Relaxed surfaces of K2AuAsS4 (P21/m)

Miller indices refer to the conventional cell with roughly a = 6.6 Å, b = 6.9 Å, c = 9.6 Å, beta = 93.0°. A slab's termination, or an adsorbate's site, needn't be the most stable one. Unless it was free, the lattice is the bulk crystal's, which may come from another functional.

A (10-1) slab (4 As, 4 Au, 8 K and 16 S atoms), relaxed in r2SCAN+rVV10:
32
Lattice="6.8404 0 0 0 11.3094 0 0 0 25.2565" pbc="T T F"
S 1.71 8.07 7.836
K 5.13 8.433 8.112
K 1.71 4.857 8.218
S 5.13 5.086 8.71
S 0.1 2.157 9.006
S 3.32 2.157 9.006
As 5.13 3.184 9.716
Au 0.02 0.047 9.912
Au 3.401 0.047 9.912
As 1.71 8.181 9.97
S 3.496 9.217 10.754
S 6.765 9.217 10.754
S 1.71 6.321 11.032
K 5.13 6.438 11.688
K 1.71 3.093 11.913
S 5.13 3.301 11.86
K 5.13 0.464 13.344
S 1.71 0.256 13.396
K 1.71 8.429 13.569
S 5.13 8.545 14.225
S 0.076 5.65 14.503
S 3.344 5.65 14.503
Au 3.44 3.51 15.345
Au 6.821 3.51 15.345
As 5.13 6.685 15.287
As 1.71 0.373 15.541
S 3.521 1.401 16.251
S 6.74 1.401 16.251
S 1.71 9.781 16.546
K 5.13 10.01 17.039
K 1.71 6.433 17.144
S 5.13 6.796 17.42

A (20-1) slab (8 As, 8 Au, 16 K and 32 S atoms), relaxed in r2SCAN+rVV10:
64
Lattice="6.8404 0 0 0 19.8161 0 0 0 30.7579" pbc="T T F"
S 1.71 8.89 7.923
K 5.13 9.457 8.306
As 1.71 8.092 9.888
S 1.71 5.988 10.205
S 0.1 13.341 10.444
S 3.321 13.341 10.444
K 1.71 16.113 10.387
Au 0.027 11.077 10.814
Au 3.393 11.077 10.814
S 3.49 8.786 11.025
S 6.77 8.786 11.025
S 5.13 16.227 10.988
S 1.71 19.268 10.952
K 5.13 5.925 11.11
K 5.13 19.501 11.313
As 5.13 14.12 11.419
As 1.71 18.737 13.022
K 1.71 7.149 13.392
K 1.71 13.396 13.482
S 5.13 13.592 13.501
S 1.71 16.653 13.505
S 0.082 4.245 13.561
S 3.338 4.245 13.561
Au 0.016 1.967 13.835
Au 3.405 1.967 13.835
S 5.13 7.085 14.147
S 1.71 10.268 14.076
K 5.13 10.408 14.105
S 3.497 19.499 14.068
S 6.764 19.499 14.068
K 5.13 16.623 14.216
As 5.13 4.994 14.608
As 1.71 9.768 16.15
K 1.71 17.955 16.542
S 1.71 7.677 16.611
K 1.71 4.354 16.653
S 5.13 4.494 16.682
S 0.077 15.08 16.689
S 3.343 15.08 16.689
Au 3.436 12.795 16.923
Au 6.825 12.795 16.923
S 3.503 10.517 17.197
S 6.758 10.517 17.197
S 1.71 1.17 17.257
K 5.13 1.366 17.276
S 5.13 17.926 17.253
K 5.13 7.613 17.366
As 5.13 15.842 17.736
As 1.71 0.642 19.339
K 1.71 15.077 19.445
K 1.71 8.837 19.648
S 0.07 5.976 19.732
S 3.35 5.976 19.732
S 5.13 15.31 19.805
S 1.71 18.351 19.77
Au 3.447 3.685 19.944
Au 6.813 3.685 19.944
S 3.52 1.421 20.314
S 6.741 1.421 20.314
K 5.13 18.465 20.371
S 5.13 8.774 20.553
As 5.13 6.67 20.87
K 1.71 5.305 22.452
S 5.13 5.872 22.835

A (011) slab (8 As, 8 Au, 16 K and 32 S atoms), relaxed in r2SCAN+rVV10 with the first 22 atoms held:
64
Lattice="11.6714 0 0 -0.3009 12.9558 0 0 0 26.6433" pbc="T T F"
K 11.087 1.39 11.741
K 10.937 7.868 11.741
S 2.137 5.956 11.941
S 1.987 12.434 11.941
S 10.694 4.583 11.972
S 10.543 11.061 11.972
S 7.863 0.757 12.108
S 7.712 7.235 12.108
K 3.7 3.056 12.835
K 3.55 9.534 12.835
Au 6.014 0.14 13.322
Au 5.863 6.618 13.322
K 8.176 3.701 13.808
K 8.026 10.179 13.808
S 4.014 6 14.535
S 3.864 12.478 14.535
S 9.739 0.801 14.702
S 1.183 2.174 14.671
S 9.589 7.279 14.702
S 1.033 8.652 14.671
K 0.789 5.368 14.902
K 0.639 11.846 14.902
K 4.467 3.965 8.57
K 4.006 10.275 8.713
S 0.24 12.054 8.698
S 0.157 5.941 8.864
S 5.642 0.836 9.109
S 8.892 2.076 9.128
S 5.497 7.278 9.115
S 8.72 8.572 9.122
Au 1.158 1.246 9.186
K 8.763 5.296 9.504
K 8.602 11.756 9.491
S 1.984 3.11 10.196
As 7.003 8.395 10.346
S 1.579 9.271 10.337
As 7.164 1.916 10.352
Au 4 0.184 10.581
As 0.673 4.905 10.603
Au 3.859 6.652 10.602
As 0.636 11.14 10.714
S 6.339 3.777 11.047
S 6.149 10.249 11.026
S 5.538 2.981 15.596
S 5.427 9.464 15.618
As 10.94 8.573 15.93
Au 8.018 0.105 16.041
As 11.203 1.852 16.04
Au 7.877 6.573 16.063
As 4.712 4.841 16.291
S 9.997 10.442 16.307
As 4.572 11.319 16.297
S 9.893 3.647 16.448
K 3.114 1.461 17.14
K 2.974 7.957 17.152
S 2.985 4.681 17.515
Au 10.719 5.511 17.457
S 6.235 5.921 17.534
S 2.856 11.141 17.522
S 6.079 12.436 17.528
S 0.049 0.817 17.779
S 11.335 7.66 17.945
K 7.57 9.438 17.93
K 7.41 2.792 18.073

A (001) slab (4 As, 4 Au, 8 K and 16 S atoms), relaxed in r2SCAN+rVV10:
32
Lattice="6.4797 0 0 0 6.8404 0 0 0 34.5885" pbc="T T F"
S 4.116 1.71 7.798
K 0.96 1.71 8.3
As 4.396 1.71 9.905
S 5.594 3.529 10.317
S 5.594 6.731 10.317
S 2.575 1.71 11.039
K 2.796 5.13 11.094
Au 6.218 0.012 12.528
Au 6.218 3.408 12.528
K 3.287 1.71 14.135
S 3.36 5.13 14.182
S 0.318 0.109 14.751
S 0.318 3.311 14.751
As 1.48 5.13 15.199
K 4.805 5.13 16.988
S 4.086 1.71 17.25
S 1.58 5.13 17.339
K 0.861 1.71 17.6
As 4.187 1.71 19.389
S 5.349 3.53 19.837
S 5.349 6.731 19.837
S 2.307 1.71 20.406
K 2.379 5.13 20.453
Au 5.929 3.432 22.06
Au 5.929 6.828 22.06
K 2.871 1.71 23.494
S 3.092 5.13 23.549
S 0.072 0.109 24.272
S 0.072 3.311 24.272
As 1.27 5.13 24.683
K 4.707 5.13 26.288
S 1.551 5.13 26.79
